Relaxed surfaces of BaPd3Sb5 (P6/mmm)

Miller indices refer to the conventional cell with roughly a = 5.7 Å, c = 7.9 Å. A slab's termination, or an adsorbate's site, needn't be the most stable one. Unless it was free, the lattice is the bulk crystal's, which may come from another functional.

A (0001) slab (4 Ba, 12 Pd and 20 Sb atoms), relaxed in r2SCAN with the first 10 atoms held:
36
Lattice="5.7219 0 0 0 9.9106 0 0 0 32.6609" pbc="T T F"
Sb 2.861 1.652 14.309
Sb 0 3.304 14.309
Sb 0 6.607 14.309
Sb 2.861 8.259 14.309
Ba 0 0 16.33
Ba 2.861 4.955 16.33
Sb 2.861 1.652 18.352
Sb 0 3.304 18.352
Sb 0 6.607 18.352
Sb 2.861 8.259 18.352
Ba 0 0 9.359
Sb 2.861 1.849 9.911
Sb 0 3.42 9.917
Sb 0 6.49 9.917
Sb 2.861 8.062 9.911
Pd 2.861 0 11.962
Pd 1.422 2.485 12.095
Pd 4.3 2.485 12.095
Pd 0 4.955 12.133
Pd 1.422 7.426 12.095
Pd 4.3 7.426 12.095
Sb 0 0 12.808
Sb 2.861 4.955 12.793
Sb 0 0 19.868
Sb 2.861 4.955 19.853
Pd 2.861 0 20.528
Pd 1.439 2.47 20.566
Pd 4.283 2.47 20.566
Pd 1.439 7.44 20.566
Pd 4.283 7.44 20.566
Pd 0 4.955 20.699
Sb 2.861 1.535 22.743
Sb 0 3.106 22.75
Sb 0 6.804 22.75
Sb 2.861 8.376 22.743
Ba 2.861 4.955 23.302

A (0001) slab (2 Ba, 6 Pd and 10 Sb atoms), relaxed in r2SCAN with the first 9 atoms held:
18
Lattice="5.7219 0 0 -2.8609 4.9553 0 0 0 30.6395" pbc="T T F"
Sb 0 0 12.115
Pd 2.861 0 12.115
Pd -1.43 2.478 12.115
Pd 1.43 2.478 12.115
Sb 2.861 1.652 14.309
Sb 0 3.304 14.309
Ba 0 0 16.33
Sb 2.861 1.652 18.352
Sb 0 3.304 18.352
Ba 0 0 8.821
Sb 2.861 1.652 9.909
Sb 0 3.304 9.909
Sb 0 0 19.966
Pd 2.861 0 20.57
Pd -1.43 2.478 20.57
Pd 1.43 2.478 20.57
Sb 2.861 1.652 22.753
Sb 0 3.304 22.753
